Relaxed crystal structures

CrSi2 (P6222), relaxed in LDA:
{"group": "P6_222", "cell": {"a": 4.335, "c": 6.27}, "sites": [["Cr", "3c", 0.5, 0, 0], ["Si", "6i", 0.1666, 0.3332, 0]]}
